Relaxed point defects in Zr3TiO8 (I-42m)

Each is one defect in a periodic cell, named by the atoms that it adds and removes. Nearby atoms may have rearranged, and its site needn't be the most stable one. Unless it was free, the lattice is the bulk crystal's, which may come from another functional.

Pb in place of one Ti atom (O40PbTi4Zr15), loosely relaxed in r2SCAN:
60
Lattice="7.5622 2.5207 -5.2308 -2.5207 7.5622 -5.2308 7.5622 2.5207 5.2308" pbc="T T T"
O 3.988 9.038 -8.855
Zr 5.016 7.574 -7.856
Zr 7.566 10.097 -7.848
O 1.415 8.625 -6.871
O 6.471 8.647 -6.839
O 3.805 8.866 -6.296
O 6.187 6.159 -6.196
O 8.957 8.951 -6.194
Ti 5.063 5.053 -5.216
Zr 2.484 7.522 -5.243
Zr 7.604 7.525 -5.222
Ti 10.068 10.104 -5.249
O 8.956 6.138 -4.278
O 3.918 6.171 -4.271
O 11.215 8.989 -4.282
O 8.965 11.225 -4.269
O 6.156 3.91 -4.248
O -1.108 6.178 -4.247
O 6.257 8.843 -4.168
O 3.569 3.578 -3.585
O 8.622 3.572 -3.632
O 1.475 6.508 -3.586
O 6.5 6.457 -3.593
O 11.517 6.509 -3.594
O 8.654 8.622 -3.599
O 3.608 8.652 -3.626
Zr 5.035 2.502 -2.62
Zr 2.52 5.041 -2.618
Zr 7.588 5.028 -2.621
Zr 5.057 7.557 -2.615
Zr 10.082 7.565 -2.618
Zr 7.549 10.059 -2.615
O 3.987 6.085 -1.651
O 1.058 3.991 -1.648
O 6.131 3.952 -1.608
O 11.192 3.972 -1.64
O 9.03 6.13 -1.638
O 6.091 9.027 -1.609
O 11.143 8.993 -1.636
O 8.798 3.737 -1.07
O 1.39 1.407 -0.988
O 3.654 3.644 -0.96
O 6.423 6.44 -0.966
O 11.51 6.429 -0.953
O 3.656 8.67 -0.986
O 8.66 8.688 -0.954
Ti 2.533 2.498 -0.018
Pb 7.565 2.522 0
Zr 5.003 5.081 0.01
Zr 10.122 5.079 -0.012
Ti 7.539 7.546 0.016
Zr 5.04 10.08 -0.003
O 3.643 1.38 0.961
O 8.692 6.433 0.957
O 6.343 3.756 1.063
O 8.994 3.95 1.602
O 6.114 6.152 1.635
Zr 5.056 2.546 2.619
Zr 7.547 5.046 2.613
O 6.516 3.577 3.622

Pb in place of one Ti atom (O40PbTi4Zr15, charge +2), loosely relaxed in r2SCAN:
60
Lattice="7.5622 2.5207 -5.2308 -2.5207 7.5622 -5.2308 7.5622 2.5207 5.2308" pbc="T T T"
O 3.997 9.024 -8.901
Zr 4.989 7.56 -7.892
Zr 7.653 10.046 -7.924
O 1.353 8.58 -6.918
O 6.369 8.829 -6.76
O 3.723 8.772 -6.38
O 6.154 6.219 -6.312
O 8.961 9.005 -6.256
Zr 2.408 7.448 -5.334
Zr 7.6 7.599 -5.256
Pb 4.87 9.941 -5.252
Zr 7.579 2.536 -5.18
Ti 5.128 5.13 -5.179
Ti 10.076 10.111 -5.223
O 3.918 6.247 -4.362
O 11.288 8.98 -4.351
O 8.899 6.138 -4.299
O 9.059 11.351 -4.287
O 6.226 3.963 -4.236
O -1.059 6.201 -4.219
O 6.24 8.884 -4.092
O 6.402 6.469 -3.726
O 8.702 8.636 -3.677
O 3.569 8.692 -3.7
O 3.732 3.724 -3.646
O 1.514 6.471 -3.646
O 8.579 3.532 -3.424
Zr 7.494 5.109 -2.709
Zr 10.069 7.462 -2.672
Zr 5.019 2.437 -2.635
Zr 2.516 5.022 -2.624
Zr 4.972 7.582 -2.647
Zr 7.536 9.868 -2.543
O 11.055 8.99 -1.768
O 1.032 4.028 -1.651
O 11.033 4.045 -1.669
O 4.046 6.027 -1.709
O 9.071 5.954 -1.662
O 6.308 3.826 -1.54
O 6.027 8.979 -1.541
O 6.477 6.377 -1.054
O 11.591 6.552 -1.067
O 3.573 8.657 -1.059
O 1.366 1.431 -0.976
O 3.698 3.596 -1.038
O 8.59 8.584 -1.017
Ti 2.548 2.517 -0.03
Zr 5.032 5.049 -0.032
Zr 10.347 5.298 -0.01
Ti 7.493 7.452 0.073
O 8.928 3.809 0.234
O 3.568 1.295 0.909
O 8.797 6.464 0.964
O 6.373 3.772 1.141
O 3.909 3.904 1.527
O 6.201 6.231 1.526
O 9.045 3.962 1.688
Zr 5.043 2.548 2.631
Zr 7.441 5.068 2.677
O 6.503 3.569 3.67

Pb in place of one Ti atom (O40PbTi4Zr15, charge -2), loosely relaxed in r2SCAN:
60
Lattice="7.5622 2.5207 -5.2308 -2.5207 7.5622 -5.2308 7.5622 2.5207 5.2308" pbc="T T T"
O 4.038 9.047 -8.859
Zr 4.984 7.582 -7.838
Zr 7.544 10.111 -7.844
O 6.491 8.606 -6.855
O 1.245 8.744 -6.839
O 3.639 8.741 -6.435
O 6.208 6.1 -6.203
O 8.959 8.896 -6.17
Zr 2.448 7.541 -5.26
Ti 10.061 10.093 -5.283
Zr 7.561 2.521 -5.23
Ti 5.05 5.062 -5.181
Zr 7.585 7.487 -5.205
O 6.091 3.824 -4.28
O 8.894 6.115 -4.273
O 3.862 6.171 -4.293
O -1.041 6.266 -4.279
O 11.276 9.009 -4.275
O 9.025 11.252 -4.264
O 6.386 8.678 -4.028
O 3.583 3.59 -3.567
O 8.572 3.557 -3.633
O 6.383 6.286 -3.627
O 11.39 6.43 -3.624
O 1.465 6.503 -3.562
O 3.568 8.635 -3.609
O 8.781 8.704 -3.624
Zr 5.057 2.491 -2.616
Zr 2.519 5.042 -2.617
Zr 7.62 5.015 -2.608
Zr 5.066 7.576 -2.622
Zr 10.083 7.563 -2.621
Zr 7.538 10.028 -2.628
O 1.066 3.979 -1.671
O 3.979 6.096 -1.672
O 11.365 3.855 -1.608
O 6.112 3.994 -1.625
O 8.948 6.257 -1.614
O 11.218 8.866 -1.61
O 6.078 9.072 -1.602
O 8.97 3.86 -1.207
O 1.302 1.468 -0.957
O 11.529 6.37 -0.96
O 6.398 6.497 -0.972
O 3.747 8.603 -0.953
O 8.636 8.75 -0.962
O 3.65 3.698 -0.941
Ti 2.54 2.508 -0.054
Pb 7.566 2.524 0
Zr 5.018 5.113 0.025
Zr 10.155 5.06 -0.028
Ti 7.549 7.538 0.051
O 8.749 6.437 0.934
O 3.584 1.357 0.967
O 6.223 3.928 1.202
O 9.038 3.972 1.621
O 6.231 6.324 1.604
Zr 5.062 2.578 2.602
Zr 7.534 5.022 2.61
O 6.527 3.524 3.626

Pb in place of one Ti atom (O40PbTi4Zr15, charge -1, atomic moments summing to 0.9 μB), loosely relaxed in r2SCAN:
60
Lattice="7.5622 2.5207 -5.2308 -2.5207 7.5622 -5.2308 7.5622 2.5207 5.2308" pbc="T T T"
O 4.011 9.043 -8.857
Zr 5 7.58 -7.842
Zr 7.557 10.105 -7.845
O 6.489 8.622 -6.851
O 1.33 8.673 -6.853
O 3.721 8.814 -6.362
O 6.186 6.131 -6.203
O 8.961 8.925 -6.182
Zr 2.467 7.532 -5.252
Ti 10.067 10.103 -5.271
Ti 5.062 5.054 -5.194
Zr 7.594 7.506 -5.211
Pb 5.041 10.077 -5.228
O 6.13 3.867 -4.259
O 8.938 6.123 -4.281
O -1.08 6.222 -4.257
O 3.891 6.167 -4.283
O 11.235 9.005 -4.281
O 8.994 11.229 -4.262
O 6.31 8.762 -4.102
O 3.576 3.58 -3.575
O 8.6 3.565 -3.631
O 6.452 6.376 -3.613
O 1.473 6.509 -3.574
O 11.475 6.493 -3.604
O 3.579 8.636 -3.613
O 8.698 8.639 -3.607
Zr 5.046 2.495 -2.614
Zr 2.52 5.041 -2.617
Zr 7.604 5.021 -2.615
Zr 5.062 7.568 -2.624
Zr 10.082 7.562 -2.619
Zr 7.539 10.041 -2.625
O 1.056 3.988 -1.66
O 3.988 6.09 -1.662
O 11.274 3.924 -1.621
O 6.117 3.981 -1.619
O 9.013 6.171 -1.63
O 11.156 8.948 -1.628
O 6.085 9.046 -1.605
O 8.883 3.787 -1.133
O 1.346 1.432 -0.979
O 3.649 3.671 -0.951
O 11.526 6.409 -0.954
O 6.421 6.465 -0.973
O 3.7 8.642 -0.974
O 8.645 8.708 -0.953
Ti 2.534 2.498 -0.042
Zr 5.01 5.097 0.02
Zr 10.142 5.072 -0.021
Ti 7.538 7.545 0.038
Zr 5.041 10.082 -0.002
O 8.72 6.439 0.946
O 3.615 1.38 0.968
O 6.296 3.843 1.129
O 9.023 3.97 1.614
O 6.162 6.237 1.616
Zr 5.061 2.56 2.607
Zr 7.538 5.034 2.61
O 6.521 3.552 3.623

Pb in place of one Ti atom (O40PbTi4Zr15, charge +1, atomic moments summing to 0.9 μB), loosely relaxed in r2SCAN:
60
Lattice="7.5622 2.5207 -5.2308 -2.5207 7.5622 -5.2308 7.5622 2.5207 5.2308" pbc="T T T"
O 4.008 9.006 -8.929
Zr 4.969 7.549 -7.884
Zr 7.664 10.025 -7.905
O 1.305 8.592 -6.913
O 6.455 8.675 -6.822
O 3.683 8.749 -6.456
O 6.145 6.155 -6.313
O 8.968 9.009 -6.248
Zr 2.4 7.471 -5.354
Zr 7.579 7.588 -5.254
Pb 4.905 10 -5.307
Zr 7.596 2.534 -5.183
Ti 10.095 10.108 -5.223
Ti 5.12 5.123 -5.137
O 3.915 6.287 -4.387
O 11.317 8.977 -4.358
O 6.263 3.946 -4.262
O 8.85 6.12 -4.268
O -1.017 6.258 -4.261
O 9.09 11.369 -4.291
O 6.286 8.836 -4.07
O 3.788 3.774 -3.687
O 6.352 6.422 -3.739
O 8.746 8.644 -3.695
O 3.55 8.709 -3.728
O 1.533 6.473 -3.642
O 8.547 3.497 -3.305
Zr 7.47 5.104 -2.695
Zr 10.055 7.436 -2.671
Zr 4.949 7.608 -2.684
Zr 5.02 2.411 -2.639
Zr 2.516 5.007 -2.618
Zr 7.54 9.827 -2.547
O 11.047 8.957 -1.779
O 11.033 4.051 -1.668
O 4.035 6.052 -1.732
O 6.147 3.914 -1.609
O 1.034 4.023 -1.641
O 9.067 5.951 -1.637
O 6.01 8.986 -1.556
O 3.646 3.615 -1.065
O 11.624 6.554 -1.105
O 3.565 8.644 -1.083
O 6.491 6.388 -1.045
O 8.588 8.579 -1.026
O 1.329 1.454 -0.874
Zr 5.031 5.049 -0.058
Ti 2.548 2.543 0.001
Zr 10.38 5.313 -0.016
Ti 7.503 7.444 0.102
O 9.015 3.853 0.377
O 3.542 1.276 0.911
O 8.844 6.481 0.973
O 6.305 3.85 1.174
O 3.831 3.851 1.475
O 6.253 6.3 1.521
O 9.095 4 1.839
Zr 5.044 2.556 2.606
Zr 7.422 5.064 2.697
O 6.532 3.512 3.645
